Relaxed surfaces of Zr8C4N3 (C2/m)

Miller indices refer to the conventional cell with roughly a = 9.3 Å, b = 9.4 Å, c = 6.6 Å, beta = 134.9°. A slab's termination, or an adsorbate's site, needn't be the most stable one. Unless it was free, the lattice is the bulk crystal's, which may come from another functional.

A (20-1) slab (8 C, 6 N and 16 Zr atoms), relaxed in RPBE with the first 15 atoms held:
30
Lattice="6.629 0 0 -0.0045 6.629 0 0 0 22.0787" pbc="T T F"
Zr 6.624 0.005 6.208
N 4.983 1.645 6.326
C 1.636 1.651 6.274
C 1.631 4.994 6.313
C 4.974 4.992 6.274
Zr 3.307 0.004 6.446
Zr 3.305 3.322 6.357
Zr 6.622 3.322 6.446
N 3.311 0.003 8.645
Zr 1.695 1.703 8.645
Zr 4.919 1.709 8.647
C 3.309 3.318 8.645
N 6.624 3.318 8.645
Zr 1.699 4.927 8.642
Zr 4.923 4.933 8.645
Zr 3.329 0.015 10.946
Zr 3.317 3.31 10.933
Zr 6.612 3.3 10.946
Zr 6.624 0.005 10.969
C 1.656 1.658 11.012
C 4.97 1.658 10.996
N 1.654 4.972 11.023
C 4.968 4.972 11.012
Zr 1.603 1.602 13.209
Zr 5.032 1.596 13.206
Zr 1.592 5.034 13.173
Zr 5.024 5.025 13.209
N 0.005 3.321 13.335
C 0 6.625 13.313
N 3.304 6.622 13.335

A (20-1) slab (8 C, 6 N and 16 Zr atoms), relaxed in RPBE with the first 15 atoms held:
30
Lattice="6.629 0 0 -0.0045 6.629 0 0 0 22.0787" pbc="T T F"
N 0.005 3.322 6.234
C 0 6.625 6.232
N 3.303 6.622 6.234
Zr 1.606 1.606 6.363
Zr 5.029 1.599 6.362
Zr 1.596 5.03 6.397
Zr 5.02 5.022 6.363
Zr -0.003 6.628 8.539
Zr 3.326 0.014 8.593
C 1.655 1.659 8.593
C 4.969 1.659 8.593
Zr 3.308 3.319 8.647
Zr 6.612 3.303 8.593
N 1.652 4.973 8.593
C 4.967 4.973 8.593
Zr 1.685 1.696 10.909
Zr 4.925 1.703 10.899
Zr 1.69 4.935 10.904
Zr 4.93 4.942 10.909
N 3.31 0.005 10.989
C 3.309 3.318 10.961
N 6.621 3.319 10.989
Zr 3.306 0.007 13.144
Zr 6.62 3.323 13.144
N 4.98 1.648 13.247
Zr 3.302 3.324 13.222
C 1.633 1.653 13.3
C 1.627 4.998 13.258
C 4.973 4.995 13.3
Zr 6.624 0.005 13.375

A (20-1) slab with H added as an adsorbate (8 C, 1 H, 6 N and 16 Zr atoms), relaxed in RPBE with the first 15 atoms held:
31
Lattice="6.629 0 0 -0.0045 6.629 0 0 0 22.0787" pbc="T T F"
Zr 6.624 0.005 6.208
N 4.983 1.645 6.326
C 1.636 1.651 6.274
C 1.631 4.994 6.313
C 4.974 4.992 6.274
Zr 3.307 0.004 6.446
Zr 3.305 3.322 6.357
Zr 6.622 3.322 6.446
N 3.311 0.003 8.645
Zr 1.695 1.703 8.645
Zr 4.919 1.709 8.647
C 3.309 3.318 8.645
N 6.624 3.318 8.645
Zr 1.699 4.927 8.642
Zr 4.923 4.933 8.645
Zr 3.328 0.014 10.941
Zr 3.316 3.311 10.916
Zr 6.612 3.301 10.941
Zr 6.625 0.004 10.967
C 1.655 1.657 11.013
C 4.972 1.656 10.998
N 1.652 4.974 11.026
C 4.969 4.973 11.012
Zr 1.598 1.594 13.207
Zr 5.039 1.588 13.202
H 3.304 3.322 13.241
Zr 1.587 5.039 13.174
Zr 5.032 5.03 13.207
N 0.006 3.32 13.341
C 0 6.624 13.315
N 3.304 6.621 13.341

A (20-1) slab with OH added as an adsorbate (8 C, 1 H, 6 N, 1 O and 16 Zr atoms), relaxed in RPBE with the first 15 atoms held:
32
Lattice="6.629 0 0 -0.0045 6.629 0 0 0 22.0787" pbc="T T F"
Zr 6.624 0.005 6.208
N 4.983 1.645 6.326
C 1.636 1.651 6.274
C 1.631 4.994 6.313
C 4.974 4.992 6.274
Zr 3.307 0.004 6.446
Zr 3.305 3.322 6.357
Zr 6.622 3.322 6.446
N 3.311 0.003 8.645
Zr 1.695 1.703 8.645
Zr 4.919 1.709 8.647
C 3.309 3.318 8.645
N 6.624 3.318 8.645
Zr 1.699 4.927 8.642
Zr 4.923 4.933 8.645
Zr 3.329 0.015 10.943
Zr 3.311 3.316 10.883
Zr 6.611 3.3 10.942
Zr 6.626 0.003 10.981
C 1.654 1.655 11.022
C 4.971 1.656 11.011
N 1.649 4.976 11.029
C 4.971 4.973 11.022
Zr 1.622 1.612 13.222
Zr 5.019 1.609 13.218
Zr 1.614 5.012 13.185
Zr 5.013 5.006 13.222
C 0.003 6.621 13.301
N 0.009 3.32 13.359
N 3.305 6.616 13.358
O 3.323 3.301 14.338
H 3.326 3.295 15.315

A (20-1) slab with OH added as an adsorbate (8 C, 1 H, 6 N, 1 O and 16 Zr atoms), relaxed in RPBE with the first 15 atoms held:
32
Lattice="6.629 0 0 -0.0045 6.629 0 0 0 22.0787" pbc="T T F"
N 0.005 3.322 6.234
C 0 6.625 6.232
N 3.303 6.622 6.234
Zr 1.606 1.606 6.363
Zr 5.029 1.599 6.362
Zr 1.596 5.03 6.397
Zr 5.02 5.022 6.363
Zr -0.003 6.628 8.539
Zr 3.326 0.014 8.593
C 1.655 1.659 8.593
C 4.969 1.659 8.593
Zr 3.308 3.319 8.647
Zr 6.612 3.303 8.593
N 1.652 4.973 8.593
C 4.967 4.973 8.593
Zr 1.688 1.694 10.915
Zr 4.928 1.698 10.909
Zr 1.689 4.935 10.914
Zr 4.931 4.939 10.916
N 3.31 0.003 10.997
C 3.309 3.318 10.964
N 6.623 3.317 10.996
Zr 3.306 0.003 13.141
Zr 6.625 3.318 13.139
N 4.967 1.657 13.205
Zr 3.301 3.322 13.231
C 1.644 4.98 13.233
C 1.643 1.657 13.254
C 4.97 4.984 13.263
Zr 6.619 0.001 13.712
O 6.558 0.079 15.698
H 6.189 6.149 16.396

A (010) slab (8 C, 6 N and 16 Zr atoms), relaxed in RPBE with the first 15 atoms held:
30
Lattice="6.6228 0 0 -0.0106 6.6292 0 0 0 22.0884" pbc="T T F"
C 1.634 1.652 6.235
C 4.979 4.977 6.235
Zr 0 0 6.279
N 4.989 1.648 6.334
N 1.623 4.982 6.334
Zr 3.311 0 6.429
Zr -0.005 3.315 6.449
Zr 3.306 3.315 6.386
C 3.311 0 8.653
Zr 1.688 1.698 8.653
Zr 4.915 1.704 8.653
N -0.005 3.315 8.653
C 3.306 3.315 8.653
Zr 1.698 4.926 8.653
Zr 4.924 4.931 8.653
Zr 3.306 3.315 10.933
Zr 0 0 10.974
Zr 3.311 0 10.954
C 1.653 1.656 11.019
N 4.964 1.659 11.011
Zr -0.005 3.315 10.968
N 1.649 4.97 11.011
C 4.96 4.973 11.019
Zr 1.606 1.608 13.23
Zr 5.025 1.598 13.189
Zr 1.587 5.031 13.189
Zr 5.006 5.021 13.23
C 0 0 13.297
N 3.311 0 13.372
C -0.005 3.315 13.372

A (010) slab (8 C, 6 N and 16 Zr atoms), relaxed in RPBE with the first 15 atoms held:
30
Lattice="6.6228 0 0 -0.0106 6.6292 0 0 0 22.0884" pbc="T T F"
C 0 0 6.248
N 3.311 0 6.205
C -0.005 3.315 6.203
Zr 1.612 1.611 6.347
Zr 5.001 5.018 6.347
Zr 5.019 1.6 6.384
Zr 1.593 5.029 6.384
Zr 0 0 8.533
Zr 3.311 0 8.611
C 1.653 1.657 8.593
N 4.964 1.657 8.593
Zr -0.005 3.315 8.575
N 1.648 4.972 8.593
C 4.959 4.972 8.593
Zr 3.306 3.315 8.653
Zr 1.681 1.687 10.91
Zr 4.911 1.701 10.896
Zr 1.701 4.929 10.896
Zr 4.931 4.942 10.91
C 3.311 0 10.977
N -0.005 3.315 11.001
C 3.306 3.315 10.953
Zr 3.311 0 13.167
N 4.99 1.647 13.248
Zr -0.005 3.315 13.15
Zr 3.306 3.315 13.199
N 1.622 4.982 13.248
Zr 0 0 13.307
C 1.634 1.651 13.345
C 4.979 4.979 13.345

A (010) slab with H added as an adsorbate (8 C, 1 H, 6 N and 16 Zr atoms), relaxed in RPBE with the first 15 atoms held:
31
Lattice="6.6228 0 0 -0.0106 6.6292 0 0 0 22.0884" pbc="T T F"
C 1.634 1.652 6.235
C 4.979 4.977 6.235
Zr 0 0 6.279
N 4.989 1.648 6.334
N 1.623 4.982 6.334
Zr 3.311 0 6.429
Zr -0.005 3.315 6.449
Zr 3.306 3.315 6.386
C 3.311 0 8.653
Zr 1.688 1.698 8.653
Zr 4.915 1.704 8.653
N -0.005 3.315 8.653
C 3.306 3.315 8.653
Zr 1.698 4.926 8.653
Zr 4.924 4.931 8.653
Zr 3.311 0 10.949
Zr 3.306 3.315 10.916
Zr 0 0 10.977
C 1.651 1.657 11.017
N 4.967 1.657 11.008
Zr -0.005 3.315 10.962
N 1.645 4.972 11.008
C 4.961 4.972 11.017
Zr 1.595 1.597 13.225
Zr 5.036 1.587 13.185
H 3.306 3.315 13.248
Zr 1.577 5.042 13.184
Zr 5.017 5.033 13.225
C 0 0 13.311
N 3.312 0 13.382
C -0.005 3.315 13.382

A (010) slab with OH added as an adsorbate (8 C, 1 H, 6 N, 1 O and 16 Zr atoms), relaxed in RPBE with the first 15 atoms held:
32
Lattice="6.6228 0 0 -0.0106 6.6292 0 0 0 22.0884" pbc="T T F"
C 1.634 1.652 6.235
C 4.979 4.977 6.235
Zr 0 0 6.279
N 4.989 1.648 6.334
N 1.623 4.982 6.334
Zr 3.311 0 6.429
Zr -0.005 3.315 6.449
Zr 3.306 3.315 6.386
C 3.311 0 8.653
Zr 1.688 1.698 8.653
Zr 4.915 1.704 8.653
N -0.005 3.315 8.653
C 3.306 3.315 8.653
Zr 1.698 4.926 8.653
Zr 4.924 4.931 8.653
Zr 3.306 3.315 10.88
Zr 0 0 11
Zr 3.312 0 10.959
C 1.651 1.655 11.031
N 4.969 1.656 11.021
Zr -0.005 3.315 10.966
N 1.644 4.974 11.021
C 4.961 4.974 11.031
Zr 1.618 1.628 13.248
Zr 5.01 1.622 13.209
Zr 1.602 5.007 13.209
Zr 4.994 5.001 13.248
C 0 0 13.293
N 3.311 -0.001 13.394
C -0.005 3.314 13.385
O 3.303 3.315 14.318
H 3.304 3.317 15.295

A (010) slab with OH added as an adsorbate (8 C, 1 H, 6 N, 1 O and 16 Zr atoms), relaxed in RPBE with the first 15 atoms held:
32
Lattice="6.6228 0 0 -0.0106 6.6292 0 0 0 22.0884" pbc="T T F"
C 0 0 6.248
N 3.311 0 6.205
C -0.005 3.315 6.203
Zr 1.612 1.611 6.347
Zr 5.001 5.018 6.347
Zr 5.019 1.6 6.384
Zr 1.593 5.029 6.384
Zr 0 0 8.533
Zr 3.311 0 8.611
C 1.653 1.657 8.593
N 4.964 1.657 8.593
Zr -0.005 3.315 8.575
N 1.648 4.972 8.593
C 4.959 4.972 8.593
Zr 3.306 3.315 8.653
Zr 1.686 1.688 10.916
Zr 4.914 1.69 10.906
Zr 1.696 4.937 10.906
Zr 4.925 4.941 10.917
C 3.31 -0.001 10.983
N -0.006 3.313 11.012
C 3.306 3.314 10.969
Zr -0.006 3.311 13.141
Zr 3.308 0 13.157
N 4.976 1.657 13.221
Zr 3.304 3.312 13.214
N 1.632 4.968 13.222
C 1.64 1.657 13.283
C 4.971 4.971 13.293
Zr 6.607 6.624 13.694
O 6.622 0 15.684
H 6.125 6.11 16.338

A (001) slab (8 C, 6 N and 16 Zr atoms), relaxed in RPBE with the first 15 atoms held:
30
Lattice="6.6237 0 0 -0.0061 6.6237 0 0 0 22.1053" pbc="T T F"
C 0 0 9.913
C 3.312 0 9.913
Zr 1.616 1.618 9.909
Zr 5.008 1.614 9.913
C -0.003 3.312 9.913
Zr 1.609 5.01 9.913
Zr 5.001 5.006 9.916
Zr 0.003 0.003 12.189
Zr 3.301 0.014 12.257
C 1.656 1.658 12.257
N 4.968 1.658 12.257
Zr 0.011 3.301 12.257
Zr 3.309 3.312 12.325
N 1.653 4.969 12.257
N 4.965 4.969 12.257
N 1.669 1.671 7.521
C 4.95 4.955 7.502
N 4.95 1.671 7.559
Zr 3.316 3.319 7.581
N 1.666 4.951 7.559
Zr 6.616 3.315 7.694
Zr 3.309 6.619 7.694
Zr 6.61 6.616 7.664
Zr 1.7 1.702 14.517
Zr 4.926 1.707 14.478
Zr 1.703 4.927 14.478
Zr 4.927 4.931 14.479
C 3.318 3.321 14.581
C 6.619 3.324 14.666
C 3.318 6.622 14.666

A (001) slab (8 C, 6 N and 16 Zr atoms), relaxed in RPBE with the first 15 atoms held:
30
Lattice="6.6237 0 0 -0.0061 6.6237 0 0 0 22.1053" pbc="T T F"
N 1.669 1.671 6.271
N 4.95 1.671 6.309
Zr 3.316 3.319 6.331
N 1.666 4.951 6.309
C 4.95 4.955 6.252
Zr 6.616 3.315 6.444
Zr 3.309 6.619 6.444
Zr 6.61 6.616 6.414
C 0 0 8.663
C 3.312 0 8.663
Zr 1.616 1.618 8.659
Zr 5.008 1.614 8.663
C -0.003 3.312 8.663
Zr 1.609 5.01 8.663
Zr 5.001 5.006 8.666
Zr 0.01 0.01 10.928
Zr 3.302 0.017 10.979
C 1.656 1.658 11.025
N 4.971 1.656 11.03
Zr 0.014 3.302 10.979
Zr 3.303 3.306 10.986
N 1.652 4.972 11.03
N 4.966 4.971 11.044
Zr 4.921 1.713 13.215
Zr 1.708 4.923 13.215
Zr 4.922 4.926 13.216
Zr 1.706 1.707 13.255
C 3.317 3.32 13.286
C 6.619 3.324 13.403
C 3.318 6.622 13.403

A (001) slab (8 C, 6 N and 16 Zr atoms), relaxed in RPBE with the first 15 atoms held:
30
Lattice="6.6237 0 0 -0.0061 6.6237 0 0 0 22.1053" pbc="T T F"
C 6.619 3.324 6.19
C 3.318 6.622 6.19
Zr 1.7 1.702 6.338
C 3.318 3.321 6.275
Zr 4.926 1.707 6.377
Zr 1.703 4.927 6.377
Zr 4.927 4.931 6.376
Zr 3.309 3.312 8.53
Zr 3.301 0.014 8.598
C 1.656 1.658 8.598
N 4.968 1.658 8.598
Zr 0.011 3.301 8.598
N 1.653 4.969 8.598
N 4.965 4.969 8.598
Zr 0.003 0.003 8.666
Zr 1.619 1.62 10.918
Zr 5.008 1.612 10.906
Zr 1.607 5.009 10.906
Zr 4.994 4.999 10.905
C 6.619 3.312 10.988
C 3.306 6.622 10.988
C 6.617 6.623 10.954
Zr 6.613 3.313 13.169
Zr 3.307 6.616 13.169
Zr 6.609 6.615 13.187
N 1.667 1.668 13.33
N 4.948 1.669 13.289
Zr 3.315 3.318 13.267
N 1.665 4.95 13.289
C 4.947 4.952 13.346

A (001) slab with H added as an adsorbate (8 C, 1 H, 6 N and 16 Zr atoms), relaxed in RPBE with the first 15 atoms held:
31
Lattice="6.6237 0 0 -0.0061 6.6237 0 0 0 22.1053" pbc="T T F"
N 1.669 1.671 6.271
N 4.95 1.671 6.309
Zr 3.316 3.319 6.331
N 1.666 4.951 6.309
C 4.95 4.955 6.252
Zr 6.616 3.315 6.444
Zr 3.309 6.619 6.444
Zr 6.61 6.616 6.414
C 0 0 8.663
C 3.312 0 8.663
Zr 1.616 1.618 8.659
Zr 5.008 1.614 8.663
C -0.003 3.312 8.663
Zr 1.609 5.01 8.663
Zr 5.001 5.006 8.666
Zr 0.011 0.011 10.912
Zr 3.301 0.017 10.976
C 1.656 1.658 11.02
N 4.97 1.656 11.024
Zr 0.014 3.301 10.976
Zr 3.303 3.306 10.989
N 1.652 4.972 11.025
N 4.967 4.971 11.039
Zr 1.721 1.723 13.248
Zr 4.907 1.727 13.209
Zr 1.723 4.908 13.209
Zr 4.908 4.912 13.21
C 3.319 3.322 13.308
H 6.614 6.623 13.258
C 3.325 0.001 13.41
C -0.002 3.326 13.41

A (001) slab with OH added as an adsorbate (8 C, 1 H, 6 N, 1 O and 16 Zr atoms), relaxed in RPBE with the first 15 atoms held:
32
Lattice="6.6237 0 0 -0.0061 6.6237 0 0 0 22.1053" pbc="T T F"
N 1.669 1.671 6.271
N 4.95 1.671 6.309
Zr 3.316 3.319 6.331
N 1.666 4.951 6.309
C 4.95 4.955 6.252
Zr 6.616 3.315 6.444
Zr 3.309 6.619 6.444
Zr 6.61 6.616 6.414
C 0 0 8.663
C 3.312 0 8.663
Zr 1.616 1.618 8.659
Zr 5.008 1.614 8.663
C -0.003 3.312 8.663
Zr 1.609 5.01 8.663
Zr 5.001 5.006 8.666
Zr 0.003 0.003 10.876
Zr 3.3 0.017 10.986
C 1.657 1.658 11.044
N 4.966 1.66 11.049
Zr 0.014 3.3 10.986
Zr 3.303 3.306 11.021
N 1.656 4.968 11.049
N 4.962 4.967 11.06
Zr 4.945 1.692 13.244
Zr 1.687 4.948 13.244
Zr 4.946 4.951 13.245
Zr 1.685 1.687 13.28
C 3.32 3.323 13.293
C 3.326 0.001 13.401
C -0.003 3.326 13.401
O 0.015 0.016 14.327
H 0.016 0.016 15.303

A (001) slab with OH added as an adsorbate (8 C, 1 H, 6 N, 1 O and 16 Zr atoms), relaxed in RPBE with the first 15 atoms held:
32
Lattice="6.6237 0 0 -0.0061 6.6237 0 0 0 22.1053" pbc="T T F"
C 6.619 3.324 6.19
C 3.318 6.622 6.19
Zr 1.7 1.702 6.338
C 3.318 3.321 6.275
Zr 4.926 1.707 6.377
Zr 1.703 4.927 6.377
Zr 4.927 4.931 6.376
Zr 3.309 3.312 8.53
Zr 3.301 0.014 8.598
C 1.656 1.658 8.598
N 4.968 1.658 8.598
Zr 0.011 3.301 8.598
N 1.653 4.969 8.598
N 4.965 4.969 8.598
Zr 0.003 0.003 8.666
Zr 1.621 1.623 10.924
Zr 5.007 1.619 10.913
Zr 1.614 5.008 10.913
Zr 4.996 5 10.912
C 6.62 3.313 10.997
C 3.307 6.623 10.997
C 6.617 6.623 10.973
Zr 3.313 0.004 13.159
Zr 0.001 3.313 13.159
Zr 6.605 6.611 13.195
N 1.666 1.667 13.262
N 4.962 1.661 13.252
N 1.656 4.964 13.252
C 4.955 4.96 13.309
Zr 3.324 3.326 13.669
O 3.229 3.235 15.658
H 3.683 3.692 16.376

A (51-3) slab (24 C, 18 N and 48 Zr atoms), relaxed in r2SCAN with the first 33 atoms held:
90
Lattice="6.5908 0 0 -3.311 17.1261 0 0 0 25.7462" pbc="T T F"
N 1.642 5.392 11.082
C 4.938 5.392 11.082
N 3.282 13.955 11.082
Zr 3.301 6.989 11.533
Zr -1.708 15.584 11.543
Zr 1.674 15.58 11.541
Zr -0.003 6.96 11.578
C 0 0 11.978
N 3.295 0 11.978
C -1.655 8.563 11.978
C 1.64 8.563 11.978
Zr 1.606 1.547 12.414
Zr 4.988 1.542 12.412
Zr -0.021 10.137 12.422
Zr 3.283 10.166 12.377
N -0.002 3.171 12.873
C -1.658 11.734 12.873
N 1.638 11.734 12.873
Zr 1.598 4.801 13.334
Zr 4.98 4.796 13.332
Zr 3.297 13.332 13.324
Zr -0.007 13.303 13.369
C -0.004 6.343 13.769
N 3.291 6.343 13.769
C -1.66 14.906 13.769
C 1.636 14.906 13.769
Zr 1.602 7.889 14.205
Zr 4.984 7.885 14.203
Zr -0.026 16.48 14.213
Zr 3.278 16.509 14.168
C 1.649 0.951 14.664
N 4.944 0.951 14.664
N -0.007 9.514 14.664
N 3.286 1.654 7.689
Zr 3.275 11.562 8.014
Zr 1.717 2.92 8.073
Zr 4.859 2.911 8.08
Zr -0.01 11.508 8.15
N 0.003 4.552 8.439
C -1.661 12.966 8.37
C 1.63 12.973 8.398
C 3.284 4.505 8.478
Zr -0.019 14.631 8.803
Zr 1.687 5.958 8.993
Zr 4.892 5.972 8.958
Zr 3.281 14.572 9.007
N 3.275 7.57 9.316
N -1.65 16.095 9.303
C 1.628 16.103 9.262
Zr 3.299 0.615 9.577
Zr 0.006 0.558 9.739
Zr -1.718 9.173 9.8
Zr 1.693 9.162 9.796
C 1.646 2.226 10.15
C 3.279 10.758 10.143
C 4.938 2.212 10.166
N -0.01 10.78 10.15
Zr -0.021 3.77 10.689
Zr 3.291 3.799 10.691
Zr -1.703 12.299 10.651
Zr 1.683 12.289 10.66
Zr 0.009 2.573 15.041
Zr 3.291 2.558 15.081
Zr -1.619 11.15 15.087
Zr 1.602 11.153 15.091
C 1.647 4.141 15.594
C 4.94 4.119 15.621
C -0.004 12.686 15.56
N 3.294 12.672 15.577
Zr -0.002 5.784 16.049
Zr 3.295 5.804 15.951
Zr -1.575 14.245 16.137
Zr 1.585 14.251 16.1
C 1.658 7.306 16.438
N 4.922 7.325 16.383
N -0.02 15.961 16.406
Zr 1.706 0.383 16.782
Zr 4.869 0.388 16.754
Zr 0.003 8.946 16.754
Zr 3.296 8.873 17.03
C 1.666 10.367 17.23
N -0.008 1.886 17.296
C 3.297 1.886 17.302
C -1.67 10.361 17.267
Zr 4.973 3.349 17.648
Zr 1.621 3.363 17.631
Zr 3.296 12.093 17.699
Zr 0.006 12.069 17.805
N -1.64 13.337 17.96
C 1.642 13.417 18.027

A (51-3) slab (24 C, 18 N and 48 Zr atoms), relaxed in r2SCAN with the first 38 atoms held:
90
Lattice="6.5908 0 0 -3.311 17.1261 0 0 0 27.0784" pbc="T T F"
Zr 1.687 6.699 11.541
Zr 4.896 6.703 11.543
Zr 0.004 15.234 11.533
Zr 3.29 15.205 11.578
N -0.002 8.245 11.978
C 3.293 8.245 11.978
C -1.657 16.808 11.978
C 1.638 16.808 11.978
Zr -0.008 1.256 12.422
Zr 3.296 1.285 12.377
Zr -1.691 9.792 12.414
Zr 1.691 9.787 12.412
N 1.651 2.853 12.873
C 4.947 2.853 12.873
N 3.291 11.416 12.873
Zr 3.31 4.451 13.324
Zr -1.699 13.046 13.334
Zr 1.683 13.041 13.332
Zr 0.006 4.422 13.369
C 1.649 6.025 13.769
C 4.944 6.025 13.769
N -0.006 14.588 13.769
C 3.289 14.588 13.769
Zr -0.012 7.599 14.213
Zr 3.292 7.628 14.168
Zr -1.696 16.134 14.205
Zr 1.686 16.13 14.203
N 0.007 0.633 14.664
C -1.649 9.196 14.664
N 1.647 9.196 14.664
Zr 1.608 2.263 15.125
Zr 4.99 2.258 15.123
Zr 3.306 10.794 15.115
Zr 0.002 10.764 15.16
C 0.005 3.805 15.56
N 3.3 3.805 15.56
C -1.651 12.368 15.56
C 1.645 12.368 15.56
N 4.939 1.333 7.729
Zr 3.395 2.678 8.013
Zr -0.082 2.641 8.139
C 1.629 4.206 8.41
C 4.95 4.187 8.439
Zr 0.012 5.829 8.768
Zr 3.288 5.749 8.988
C 1.634 7.33 9.265
N 4.96 7.315 9.295
N -0.077 16.121 9.541
Zr 4.811 0.309 9.585
Zr 1.724 0.284 9.816
Zr 3.292 8.889 9.79
Zr -0.006 8.875 9.875
C 3.285 1.94 10.177
N 0 2.009 10.178
C -1.636 10.493 10.183
C 1.621 10.489 10.21
Zr 0 12.095 10.509
Zr 1.695 3.48 10.646
Zr 4.898 3.494 10.696
Zr 3.288 12.019 10.774
N 3.292 5.105 11.053
C 1.642 13.583 11.105
N -1.653 13.567 11.158
Zr 5.002 5.418 15.919
Zr -0.017 13.934 15.953
Zr 3.293 13.952 15.956
Zr 1.584 5.387 16.113
N -0.037 7.053 16.415
N 1.639 15.506 16.45
C -1.645 15.51 16.463
Zr 0.017 -0.002 16.832
Zr -1.604 8.648 16.807
Zr 1.584 8.662 16.784
Zr -0.005 17.107 16.888
C 4.966 1.543 17.42
C 1.668 1.587 17.36
C 0.003 10.142 17.355
N 3.283 10.143 17.36
Zr 3.247 3.167 17.702
Zr -1.596 11.702 17.681
Zr 1.598 11.704 17.682
Zr 0.095 3.153 17.827
C 1.683 4.554 18.092
N 0.007 13.293 18.234
Zr 1.58 14.929 18.537
Zr -1.591 14.91 18.575
C -0.008 16.41 19.114
N 3.3 16.41 19.089
Zr 1.63 0.763 19.433
Zr 4.992 0.777 19.437
